Relaxed crystal structures

TlPd2Se3 (P-3m1), relaxed in optB86b-vdW:
{"group": "P-3m1", "cell": {"a": 7.459, "c": 5.645}, "sites": [["Pd", "1a", 0, 0, 0], ["Pd", "3e", 0.5, 0, 0], ["Tl", "2d", "1/3", "2/3", 0.3542], ["Se", "6i", 0.8312, 0.1688, 0.228]]}

Tl2PdSe2 (Pbam), relaxed in optB86b-vdW:
{"group": "Pbam", "cell": {"a": 6.119, "b": 11.264, "c": 3.719}, "sites": [["Pd", "2a", 0, 0, 0], ["Se", "4h", 0.1854, 0.1107, 0.5], ["Tl", "4g", 0.6138, 0.1535, 0]]}

KPdTaSe3 (Cmcm), relaxed in optB86b-vdW:
{"group": "Cmcm", "cell": {"a": 3.614, "b": 15.092, "c": 9.938}, "sites": [["K", "4c", 0, 0.7584, 0.25], ["Pd", "4c", 0, 0.4601, 0.25], ["Ta", "4a", 0, 0, 0], ["Se", "8f", 0, 0.3748, 0.036], ["Se", "4c", 0, 0.0754, 0.25]]}

BaPdZrSe3 (Cmcm), relaxed in optB86b-vdW:
{"group": "Cmcm", "cell": {"a": 3.998, "b": 14.056, "c": 10.155}, "sites": [["Ba", "4c", 0, 0.7535, 0.25], ["Pd", "4c", 0, 0.4639, 0.25], ["Zr", "4a", 0, 0, 0], ["Se", "8f", 0, 0.3655, 0.0412], ["Se", "4c", 0, 0.0758, 0.25]]}

SrPdZrSe3 (Cmcm), relaxed in optB86b-vdW:
{"group": "Cmcm", "cell": {"a": 3.928, "b": 13.601, "c": 10.09}, "sites": [["Sr", "4c", 0, 0.7584, 0.25], ["Pd", "4c", 0, 0.4645, 0.25], ["Zr", "4a", 0, 0, 0], ["Se", "8f", 0, 0.3598, 0.0432], ["Se", "4c", 0, 0.0847, 0.25]]}

PdTa2Se6 (C2/m), relaxed in optB86b-vdW:
{"group": "C2/m", "cell": {"a": 12.585, "b": 3.377, "c": 10.496, "beta": 116.57}, "sites": [["Pd", "2a", 0, 0, 0], ["Ta", "4i", 0.6787, 0, 0.2887], ["Se", "4i", 1.0055, 0, 0.2391], ["Se", "4i", 0.2193, 0, 0.126], ["Se", "4i", 0.3407, 0, 0.4606]]}
